Relaxed structures: Cmcm CaSO4(100) on I4/mmm Nd2O2Te(101)

2 cells of CaSO4(100) on 3 of Nd2O2Te(101), with [01-1] along [1-3-1]; the film is strained by −1.8% and −3.3% in the plane and +1.0% along its normal. The learned potential PET-MAD placed the film on the substrate, for up to three pairs of terminations. DFT then relaxed up to 6 Å on each side of the interface, with the rest of the substrate held and the rest of the film rigid, and the same atoms of each slab alone.

The interface (24 Ca, 30 Nd, 126 O, 24 S and 15 Te atoms), relaxed in r2SCAN+rVV10:
219
Lattice="-6.0684 -6.7419 0 6.0684 -6.7419 0 0 0 53.76" pbc="T T F"
Nd 0 -13.063 6.831
Nd -2.023 -6.321 6.831
Nd 2.023 -6.321 6.831
O -4.045 -5.306 6.971
O 0 -5.306 6.971
O 4.046 -5.306 6.971
Te -4.045 -8.752 7.912
Te 0.001 -8.752 7.912
Te 4.046 -8.752 7.912
O 0.001 -12.372 8.953
O -2.022 -5.63 8.953
O 2.023 -5.63 8.953
Nd -2.023 -11.19 9.226
Nd 2.023 -11.19 9.226
Nd 0 -4.448 9.226
Nd -2.023 -7.361 10.595
Nd 2.023 -7.361 10.595
Nd 0 -0.619 10.595
O -4.045 -6.175 10.903
O 0 -6.175 10.903
O 4.046 -6.175 10.903
Te 0 -9.842 11.922
Te -2.023 -3.1 11.922
Te 2.023 -3.1 11.922
O -2.023 -6.775 12.886
O 2.023 -6.775 12.886
O 0 -0.033 12.886
Nd -4.046 -5.663 13.236
Nd 0 -5.663 13.236
Nd 4.046 -5.663 13.236
Nd -2.023 -8.493 14.466
Nd 2.023 -8.493 14.466
Nd 0 -1.751 14.466
O -4.046 -7.382 14.816
O 0 -7.382 14.816
O 4.046 -7.382 14.816
Te 0 -11.056 15.781
Te -2.023 -4.314 15.781
Te 2.023 -4.314 15.781
O -2.023 -7.989 16.746
O 2.023 -7.989 16.746
O 0 -1.247 16.746
Nd -4.046 -6.877 17.095
Nd 0 -6.877 17.095
Nd 4.046 -6.877 17.095
Nd -2.023 -9.707 18.326
Nd 2.023 -9.707 18.326
Nd 0 -2.965 18.326
O -4.046 -8.596 18.675
O 0 -8.596 18.675
O 4.046 -8.596 18.675
Te 0 -12.27 19.64
Te -2.023 -5.528 19.64
Te 2.023 -5.528 19.64
O -2.043 -9.196 20.613
O 2.054 -9.216 20.619
O 0.003 -2.483 20.624
Nd -4.048 -8.049 20.922
Nd 0.008 -8.038 20.902
Nd 4.053 -8.072 20.953
Nd -2.033 -10.882 22.282
Nd 2.032 -10.893 22.29
Nd 0.034 -4.146 22.281
O 0.008 -9.765 22.45
O -1.962 -3.033 22.607
O 1.986 -2.986 22.566
Te 2.022 -6.646 23.427
Te -1.968 -6.581 23.452
Te -0.041 -13.416 23.68
O 1.948 -10.054 24.437
O -1.969 -9.981 24.38
Nd 0.003 -8.96 24.508
Nd -3.919 -8.916 24.658
Nd -2.089 -2.381 24.745
O 0.099 -3.334 24.992
O 3.178 -7.54 26.724
O 2.905 -4.013 26.728
O -2.978 -7.537 26.764
O -3.104 -4.042 26.783
Ca 0.637 -4.173 26.969
O -1.132 -9.654 27.477
O -1.269 -11.975 27.688
S -2.123 -10.758 27.75
O 1.215 -8.615 27.68
O 1.273 -6.289 27.666
O 1.196 -1.941 27.742
S 2.157 -7.463 27.779
O -1.302 -5.272 27.84
O -1.264 -2.92 27.832
S -3.934 -7.546 27.881
O -4.801 -6.345 27.882
S -2.179 -4.083 27.918
Ca 0.903 -10.871 27.973
Ca -0.922 -7.465 28.119
Ca 5.184 -7.423 28.062
O -3.151 -7.592 29.137
O 2.872 -7.463 29.076
O 3.367 -3.872 29.084
O -2.96 -4.081 29.17
O 0.032 -10.803 30.228
O 0.009 -7.5 30.246
O -0.066 -4.072 30.239
O 0.01 -0.678 30.243
Ca -2.207 -10.809 31.387
S 0.887 -10.81 31.437
O 1.783 -9.639 31.439
O 4.309 -8.598 31.411
Ca -3.89 -7.459 31.449
S -0.866 -7.459 31.441
Ca 2.183 -7.427 31.427
S 5.205 -7.431 31.434
O -1.756 -6.288 31.386
O 4.31 -6.261 31.417
O -4.292 -5.244 31.43
O 1.748 -5.238 31.366
S 0.837 -4.069 31.386
O 1.744 -2.901 31.381
O -1.761 -8.624 31.462
Ca -2.153 -4.072 31.466
O 0.026 -10.811 32.63
O -0.005 -7.434 32.628
O 0.026 -4.069 32.63
O -0.005 -0.692 32.628
O -3.037 -7.438 33.749
O 3.031 -7.438 33.749
O -3.009 -4.064 33.75
O 3.059 -4.064 33.75
O -1.266 -11.986 34.944
S -2.15 -10.807 34.943
Ca 0.867 -10.806 34.944
O -1.267 -9.628 34.944
O 1.289 -8.614 34.945
S -3.896 -7.436 34.942
Ca -0.845 -7.436 34.942
S 2.172 -7.436 34.942
Ca 5.223 -7.436 34.942
O -4.781 -6.257 34.942
O 1.287 -6.257 34.942
O -1.266 -5.244 34.944
S -2.15 -4.066 34.943
Ca 0.867 -4.064 34.944
O -1.267 -2.886 34.944
O 1.29 -1.873 34.945
O -3.039 -7.434 36.136
O 3.029 -7.434 36.136
O -3.008 -4.069 36.138
O 3.06 -4.069 36.138
O 0.025 -10.806 37.258
O -0.003 -7.438 37.257
O 0.025 -4.064 37.258
O -0.003 -0.696 37.257
O -1.747 -6.257 38.45
O 4.321 -6.257 38.45
Ca -2.167 -10.806 38.453
S 0.884 -10.807 38.451
O 1.767 -9.628 38.453
O -1.745 -8.614 38.454
O 4.324 -8.614 38.454
Ca -3.88 -7.436 38.451
S -0.862 -7.436 38.451
Ca 2.189 -7.436 38.451
S 5.206 -7.436 38.451
O -4.3 -5.244 38.452
O 1.768 -5.244 38.452
Ca -2.167 -4.064 38.453
S 0.884 -4.066 38.451
O 1.767 -2.886 38.453
O 0.026 -10.811 39.646
O -0.005 -7.434 39.645
O 0.026 -4.069 39.646
O -0.005 -0.692 39.645
O -3.037 -7.438 40.765
O 3.031 -7.438 40.765
O -3.009 -4.064 40.766
O 3.059 -4.064 40.766
O -1.268 -11.978 41.98
S -2.161 -10.807 41.966
Ca 0.854 -10.806 41.989
O -1.269 -9.635 41.983
O 1.291 -8.607 41.983
S -3.885 -7.436 41.965
Ca -0.834 -7.435 41.985
S 2.183 -7.436 41.965
Ca 5.234 -7.435 41.985
O -4.778 -6.264 41.977
O 1.29 -6.264 41.977
O -1.268 -5.236 41.98
S -2.161 -4.065 41.966
Ca 0.854 -4.064 41.989
O -1.269 -2.893 41.983
O 1.291 -1.865 41.983
O -3.013 -7.433 43.154
O 3.055 -7.433 43.154
O -3.034 -4.068 43.156
O 3.034 -4.068 43.156
O 0.132 -10.805 44.288
O -0.107 -7.433 44.282
O 0.132 -4.063 44.288
O -0.107 -0.691 44.282
Ca -2.118 -10.803 45.37
Ca -3.931 -7.431 45.369
Ca 2.137 -7.431 45.369
Ca -2.118 -4.061 45.37
S 0.876 -10.802 45.58
O 1.803 -9.642 45.631
O -1.779 -8.592 45.628
O 4.289 -8.592 45.628
S -0.853 -7.432 45.574
S 5.215 -7.432 45.574
O -1.781 -6.272 45.625
O 4.288 -6.272 45.625
O -4.265 -5.22 45.636
O 1.804 -5.22 45.636
S 0.876 -4.06 45.58
O 1.803 -2.9 45.631
O -0.092 -10.802 46.661
O 0.114 -7.43 46.655
O -0.092 -4.06 46.661
O 0.114 -0.688 46.655

The strained slab of Cmcm CaSO4(100) alone (24 Ca, 96 O and 24 S atoms), relaxed in r2SCAN+rVV10:
144
Lattice="-6.0684 -6.7419 0 6.0684 -6.7419 0 0 0 33.6" pbc="T T F"
O -2.873 -7.402 6.841
O 3.195 -7.403 6.841
O -3.059 -4.033 6.842
O 3.009 -4.033 6.842
O -1.169 -11.935 7.876
S -2.096 -10.775 7.927
O -1.169 -9.615 7.876
O 1.305 -8.564 7.874
S -3.836 -7.404 7.926
S 2.232 -7.404 7.927
O -4.763 -6.244 7.878
O 1.305 -6.244 7.877
O -1.169 -5.193 7.876
S -2.096 -4.033 7.927
O -1.17 -2.873 7.877
O 1.305 -1.822 7.874
Ca 0.977 -10.775 8.118
Ca -0.841 -7.404 8.117
Ca 5.227 -7.404 8.117
Ca 0.977 -4.033 8.118
O -3.088 -7.406 9.216
O 2.981 -7.406 9.216
O -2.845 -4.033 9.216
O 3.223 -4.033 9.217
O 0.066 -10.778 10.342
O 0.07 -7.407 10.34
O 0.066 -4.036 10.341
O 0.07 -0.665 10.34
Ca -2.115 -10.778 11.51
S 0.937 -10.779 11.535
O 1.829 -9.608 11.524
O -1.694 -8.578 11.521
O 4.374 -8.578 11.521
Ca -3.818 -7.408 11.509
S -0.801 -7.407 11.533
Ca 2.251 -7.408 11.509
S 5.267 -7.407 11.533
O -1.695 -6.237 11.52
O 4.373 -6.237 11.52
O -4.237 -5.207 11.52
O 1.832 -5.207 11.52
Ca -2.115 -4.036 11.51
S 0.937 -4.037 11.535
O 1.83 -2.866 11.524
O 0.083 -10.783 12.732
O 0.053 -7.406 12.73
O 0.083 -4.041 12.732
O 0.053 -0.664 12.73
O -2.98 -7.41 13.851
O 3.088 -7.41 13.851
O -2.951 -4.036 13.852
O 3.117 -4.036 13.852
O -1.208 -11.958 15.046
S -2.093 -10.779 15.046
Ca 0.925 -10.778 15.047
O -1.21 -9.6 15.047
O 1.347 -8.586 15.048
S -3.839 -7.408 15.045
Ca -0.788 -7.408 15.045
S 2.23 -7.408 15.045
Ca 5.28 -7.408 15.045
O -4.724 -6.229 15.044
O 1.345 -6.229 15.044
O -1.208 -5.216 15.046
S -2.093 -4.037 15.046
Ca 0.925 -4.036 15.047
O -1.21 -2.858 15.047
O 1.347 -1.844 15.048
O -2.981 -7.406 16.239
O 3.087 -7.406 16.239
O -2.951 -4.041 16.241
O 3.117 -4.041 16.241
O 0.083 -10.778 17.361
O 0.054 -7.41 17.36
O 0.083 -4.036 17.361
O 0.054 -0.668 17.36
Ca -2.109 -10.778 18.555
S 0.941 -10.779 18.554
O 1.825 -9.6 18.555
O -1.687 -8.586 18.556
O 4.381 -8.586 18.556
Ca -3.822 -7.408 18.553
S -0.804 -7.408 18.553
Ca 2.246 -7.408 18.553
S 5.264 -7.408 18.553
O -1.69 -6.229 18.552
O 4.379 -6.229 18.552
O -4.242 -5.216 18.555
O 1.826 -5.216 18.555
Ca -2.109 -4.036 18.555
S 0.942 -4.037 18.554
O 1.825 -2.858 18.555
O 0.083 -10.783 19.749
O 0.053 -7.406 19.747
O 0.083 -4.041 19.749
O 0.053 -0.664 19.747
O -2.98 -7.41 20.868
O 3.088 -7.41 20.868
O -2.951 -4.036 20.869
O 3.117 -4.036 20.869
O -1.21 -11.949 22.083
S -2.104 -10.778 22.068
Ca 0.912 -10.778 22.092
O -1.212 -9.607 22.085
O 1.348 -8.579 22.086
S -3.828 -7.407 22.067
Ca -0.776 -7.407 22.087
S 2.24 -7.407 22.067
Ca 5.292 -7.407 22.087
O -4.721 -6.236 22.079
O 1.348 -6.236 22.079
O -1.21 -5.207 22.083
S -2.104 -4.037 22.068
Ca 0.912 -4.036 22.092
O -1.211 -2.865 22.085
O 1.348 -1.837 22.086
O -2.955 -7.405 23.256
O 3.113 -7.405 23.256
O -2.976 -4.04 23.258
O 3.092 -4.04 23.258
O 0.19 -10.777 24.39
O -0.05 -7.405 24.385
O 0.19 -4.035 24.39
O -0.05 -0.663 24.385
Ca -2.06 -10.774 25.472
Ca -3.874 -7.403 25.472
Ca 2.195 -7.403 25.472
Ca -2.06 -4.033 25.472
S 0.933 -10.774 25.683
O 1.86 -9.614 25.734
O -1.722 -8.564 25.73
O 4.346 -8.564 25.73
S -0.795 -7.403 25.676
S 5.273 -7.403 25.676
O -1.723 -6.244 25.728
O 4.345 -6.244 25.728
O -4.207 -5.192 25.738
O 1.861 -5.192 25.738
S 0.933 -4.032 25.683
O 1.86 -2.872 25.734
O -0.034 -10.774 26.763
O 0.172 -7.402 26.757
O -0.034 -4.032 26.763
O 0.172 -0.66 26.757
